Relaxed structures: LiYAgP2

A uniaxial stress strained LiYAgP2 along [010]. Positive strain is tensile. Indices refer to the conventional cell of the ordered crystal (P2/m). On the tetragonal axes of the simpler crystal in which Li and Ag aren't told apart, [010] is of the type <100>. The atoms and the rest of the lattice relaxed, so that the only stress is the imposed one.

LiYAgP2 (Pmmm), relaxed in vdW-DF-cx (SIESTA):
{"group": "Pmmm", "cell": {"a": 3.843, "b": 3.925, "c": 5.715}, "sites": [["Ag", "1a", 0, 0, 0], ["Li", "1f", 0.5, 0.5, 0], ["P", "2r", 0, 0.5, 0.3013], ["Y", "1d", 0.5, 0, 0.5]]}

LiYAgP2 (Pmmm), -2% uniaxial strain along [010], relaxed in PBEsol (GPAW) (doubtful):
{"group": "Pmmm", "cell": {"a": 3.827, "b": 3.863, "c": 5.628}, "sites": [["Ag", "1a", 0, 0, 0], ["Li", "1f", 0.5, 0.5, 0], ["P", "2s", 0.5, 0, 0.3011], ["Y", "1g", 0, 0.5, 0.5]]}

LiYAgP2 (Pmmm), -2% uniaxial strain along [010], relaxed in vdW-DF-cx (SIESTA):
{"group": "Pmmm", "cell": {"a": 3.847, "b": 3.85, "c": 5.804}, "sites": [["Ag", "1a", 0, 0, 0], ["Li", "1f", 0.5, 0.5, 0], ["P", "2s", 0.5, 0, 0.301], ["Y", "1g", 0, 0.5, 0.5]]}

LiYAgP2 (Pmmm), -1% uniaxial strain along [010], relaxed in PBEsol (GPAW):
{"group": "P2/m", "cell": {"a": 3.861, "b": 3.867, "c": 5.588, "beta": 90.0}, "sites": [["Ag", "1a", 0, 0, 0], ["Li", "1e", 0.5, 0.5, 0], ["P", "2n", 0.0004, 0.5, 0.3011], ["Y", "1g", 0.5, 0, 0.5]]}

LiYAgP2 (Pmmm), -1% uniaxial strain along [010], relaxed in vdW-DF-cx (SIESTA):
{"group": "Pmmm", "cell": {"a": 3.846, "b": 3.886, "c": 5.758}, "sites": [["Ag", "1a", 0, 0, 0], ["Li", "1f", 0.5, 0.5, 0], ["P", "2r", 0, 0.5, 0.3012], ["Y", "1d", 0.5, 0, 0.5]]}

LiYAgP2 (Pmmm), +1% uniaxial strain along [010], relaxed in PBEsol (GPAW):
{"group": "Pmmm", "cell": {"a": 3.844, "b": 3.945, "c": 5.539}, "sites": [["Ag", "1a", 0, 0, 0], ["Li", "1f", 0.5, 0.5, 0], ["P", "2r", 0, 0.5, 0.3007], ["Y", "1d", 0.5, 0, 0.5]]}

LiYAgP2 (Pmmm), +1% uniaxial strain along [010], relaxed in vdW-DF-cx (SIESTA):
{"group": "Pmmm", "cell": {"a": 3.838, "b": 3.964, "c": 5.678}, "sites": [["Ag", "1a", 0, 0, 0], ["Li", "1f", 0.5, 0.5, 0], ["P", "2r", 0, 0.5, 0.3014], ["Y", "1d", 0.5, 0, 0.5]]}

LiYAgP2 (Pmmm), +2% uniaxial strain along [010], relaxed in PBEsol (GPAW):
{"group": "Pmmm", "cell": {"a": 3.835, "b": 3.984, "c": 5.519}, "sites": [["Ag", "1a", 0, 0, 0], ["Li", "1f", 0.5, 0.5, 0], ["P", "2r", 0, 0.5, 0.3004], ["Y", "1d", 0.5, 0, 0.5]]}

LiYAgP2 (Pmmm), +2% uniaxial strain along [010], relaxed in vdW-DF-cx (SIESTA):
{"group": "Pmmm", "cell": {"a": 3.832, "b": 4.004, "c": 5.647}, "sites": [["Ag", "1a", 0, 0, 0], ["Li", "1f", 0.5, 0.5, 0], ["P", "2r", 0, 0.5, 0.3013], ["Y", "1d", 0.5, 0, 0.5]]}

LiYAgP2 (Pmmm), +2% uniaxial strain along [010], other dimensions held, relaxed in PBEsol (GPAW):
{"group": "P2/m", "cell": {"a": 3.852, "b": 3.984, "c": 5.562, "beta": 90.03}, "sites": [["Ag", "1a", 0, 0, 0], ["Li", "1e", 0.5, 0.5, 0], ["P", "2n", 0.0003, 0.5, 0.301], ["Y", "1g", 0.5, 0, 0.5]]}

LiYAgP2 (Pmmm), +2% uniaxial strain along [010], other dimensions held, relaxed in vdW-DF-cx (SIESTA):
{"group": "Pmmm", "cell": {"a": 3.843, "b": 4.004, "c": 5.714}, "sites": [["Ag", "1a", 0, 0, 0], ["Li", "1f", 0.5, 0.5, 0], ["P", "2r", 0, 0.5, 0.3018], ["Y", "1d", 0.5, 0, 0.5]]}
